Relaxed point defects in Pb2Se5 (P1)

Each is one defect in a periodic cell, named by the atoms that it adds and removes. Nearby atoms may have rearranged, and its site needn't be the most stable one. Unless it was free, the lattice is the bulk crystal's, which may come from another functional.

One interstitial K atom (KPb14Se35, charge +1), relaxed in r2SCAN+rVV10:
50
Lattice="-6.3061 6.6942 -6.3351 -8.6242 -4.8707 -6.2718 -11.4641 -0.3724 5.9264" pbc="T T T"
Se -15.071 1.203 -9.672
Se -17.394 1.607 -9.357
K -12.655 1.811 -7.634
Se -17.237 -1.366 -7.081
Se -7.945 4.298 -7.145
Se -11.722 -1.407 -6.919
Pb -21.176 1.383 -6.839
Pb -16.085 1.232 -6.575
Se -10.258 4.369 -6.553
Se -14.077 -1.235 -6.536
Se -8.628 -1.551 -6.39
Pb -9.788 1.041 -5.964
Se -18.408 2.45 -5.174
Se -11.359 -3.31 -4.941
Se -7.446 2.348 -4.732
Se -12.833 2.498 -4.569
Se -23.003 0.406 -4.455
Pb -19.31 -2.022 -3.761
Pb -20.889 3.77 -3.809
Pb -15.462 3.637 -3.688
Pb -14.048 -2.078 -3.632
Pb -10.104 3.742 -3.564
Pb -8.718 -2.35 -3.468
Se -15.785 0.567 -3.458
Se -11.894 6.308 -3.542
Se -18.189 0.756 -3.403
Se -5.067 0.084 -3.277
Pb -4.593 3.16 -3.347
Se -10.27 0.306 -3.103
Se -21.118 0.784 -3.085
Se -12.646 0.678 -3.01
Se -7.334 0.74 -2.905
Se -13.992 3.663 -1.184
Se -12.411 -2.056 -1.03
Se -17.8 -1.932 -1.045
Se -7.055 -1.854 -0.96
Se -14.711 -2.068 -0.455
Pb -16.134 0.537 -0.398
Se -10.967 3.581 -0.44
Se -16.234 3.738 -0.406
Se -9.298 -2.23 -0.299
Pb -5.235 0.372 -0.174
Pb -10.816 0.317 -0.121
Se -17.347 -4.045 0.812
Se -13.589 1.613 1.244
Se -8.198 1.622 1.278
Se -11.055 -0.398 2.869
Se -7.944 -0.14 3.047
Se -13.403 -0.015 3.028
Pb -11.432 -0.363 5.881

One interstitial K atom (KPb14Se35, charge -1), relaxed in r2SCAN+rVV10:
50
Lattice="-6.3061 6.6942 -6.3351 -8.6242 -4.8707 -6.2718 -11.4641 -0.3724 5.9264" pbc="T T T"
Se -20.312 1.35 -9.351
Se -17.624 1.457 -9.411
Se -14.84 1.16 -9.342
Se -12.337 1.312 -9.336
Se -17.281 -0.862 -7.314
Se -11.87 -1.372 -7.23
Se -7.889 4.335 -7.076
Se -13.342 4.504 -7.083
Se -14.159 -1.398 -6.566
Se -10.204 4.248 -6.584
Se -8.667 -1.633 -6.414
Pb -10.197 0.977 -6.432
Pb -21.067 1.303 -6.443
Pb -15.482 1.314 -6.405
Se -7.438 2.144 -5.162
Se -18.325 2.516 -5.071
Se -12.901 2.519 -5.064
Se -23.708 2.617 -5.12
Se -11.253 -3.578 -4.843
Se -16.709 -3.329 -4.58
Se -6.811 -0.081 -4.122
Pb -19.354 -2.107 -3.776
Pb -20.873 3.794 -3.843
Pb -10.187 3.562 -3.659
Pb -15.631 3.749 -3.731
Pb -14.106 -2 -3.6
Pb -4.689 3.286 -3.562
Pb -8.663 -2.484 -3.373
Se -10.242 0.338 -3.373
Se -15.582 0.579 -3.368
Se -20.875 0.708 -3.328
Se -12.659 0.695 -3.271
Se -18.321 0.785 -3.344
Se -4.921 0.264 -2.748
K -7.864 1.022 -1.405
Se -17.884 -1.98 -1.265
Se -13.969 3.813 -1.147
Se -12.465 -2.193 -0.947
Pb -16.344 0.504 -0.607
Se -16.268 3.744 -0.562
Se -14.804 -2.172 -0.472
Pb -11.35 0.403 -0.507
Pb -20.006 -5.155 -0.355
Se -10.905 3.604 -0.412
Se -9.382 -2.081 -0.299
Pb -5.092 0.11 0.312
Se -13.626 1.592 1.096
Se -13.41 -0.097 2.84
Se -11.013 -0.309 2.949
Se -7.967 -0.272 3.26

One interstitial K atom (KPb14Se35, atomic moments summing to 0.7 μB), relaxed in r2SCAN+rVV10:
50
Lattice="-6.3061 6.6942 -6.3351 -8.6242 -4.8707 -6.2718 -11.4641 -0.3724 5.9264" pbc="T T T"
Se -12.106 1.279 -9.711
Se -15.123 1.283 -9.392
Se -17.518 1.561 -9.421
Se -17.15 -1.25 -7.205
Se -11.852 -1.249 -7.179
Se -7.974 4.177 -7.235
Se -13.315 4.491 -7.189
Pb -21.038 1.344 -6.604
Se -8.777 -1.562 -6.54
Se -14.101 -1.443 -6.498
Pb -15.433 1.167 -6.479
Pb -10.17 1.087 -6.407
Se -10.21 4.306 -6.435
Se -23.873 2.418 -5.702
Se -18.142 2.031 -5.31
Se -7.515 2.101 -4.91
Se -12.842 2.285 -4.851
Se -11.392 -3.454 -4.821
Pb -19.588 -1.975 -3.777
Pb -15.223 3.631 -3.708
Pb -8.738 -2.287 -3.589
Pb -13.991 -2.15 -3.594
Pb -4.886 3.505 -3.563
Se -21.19 0.76 -3.46
Pb -10.102 3.582 -3.54
Se -18.071 0.638 -3.398
Se -11.835 6.222 -3.212
K -4.591 -2.464 -3.103
Se -10.181 0.392 -3.116
Se -15.634 0.512 -3.094
Se -7.595 0.53 -3.12
Se -12.805 0.619 -3.1
Se -4.81 0.574 -2.827
Se -17.929 -1.886 -1.168
Se -12.49 -1.968 -0.968
Se -14.035 3.733 -1.04
Se -16.377 3.664 -0.612
Se -9.341 -2.3 -0.402
Se -10.861 3.545 -0.443
Se -14.766 -2.199 -0.269
Pb -16.281 0.438 -0.218
Pb -10.667 0.418 -0.232
Pb -5.537 0.188 0.06
Se -8.134 1.482 1.224
Se -13.674 1.82 1.219
Pb -12.707 -2.095 2.131
Se -10.756 -0.202 3.029
Se -8.04 -0.197 3.014
Se -13.87 0.414 3.183
Pb -11.593 -0.417 5.818
